Relaxed crystal structures

Ba2YNbO6 (Fm-3m), relaxed in PBEsol:
{"group": "Fm-3m", "cell": {"a": 8.409}, "sites": [["Ba", "8c", 0.25, 0.25, 0.25], ["Y", "4a", 0, 0, 0], ["Nb", "4b", 0.5, 0.5, 0.5], ["O", "24e", 0.2636, 0, 0]]}

LaY2Al3O9 (Pnma), relaxed in r2SCAN:
{"group": "Pnma", "cell": {"a": 5.316, "b": 7.474, "c": 15.792}, "sites": [["La", "4c", 0.0196, 0.25, 0.3317], ["Y", "4c", 0.0454, 0.25, 0.665], ["Y", "4c", 0.0455, 0.25, 0.9952], ["Al", "4b", 0, 0, 0.5], ["Al", "8d", -0.0053, -0.0043, 0.1658], ["O", "4c", 0.4823, 0.25, 0.0211], ["O", "4c", 0.4927, 0.25, 0.3586], ["O", "4c", 0.4823, 0.25, 0.6906], ["O", "8d", 0.2778, 0.0267, 0.2397], ["O", "8d", 0.2882, 0.0399, 0.5708], ["O", "8d", 0.2871, 0.0451, 0.9055]]}

LaYAl2O6 (Pbcm), relaxed in r2SCAN:
{"group": "Pbcm", "cell": {"a": 5.3, "b": 5.316, "c": 15.015}, "sites": [["La", "4c", 0.247, 0.75, 0], ["Y", "4d", 0.2542, 0.7961, 0.25], ["Al", "8e", 0.2472, 0.2578, 0.1285], ["O", "4c", 0.2988, 0.25, 0], ["O", "4d", 0.1765, 0.2367, 0.25], ["O", "8e", 0.53, 0.0355, 0.1458], ["O", "8e", 0.9702, 0.4742, 0.1137]]}
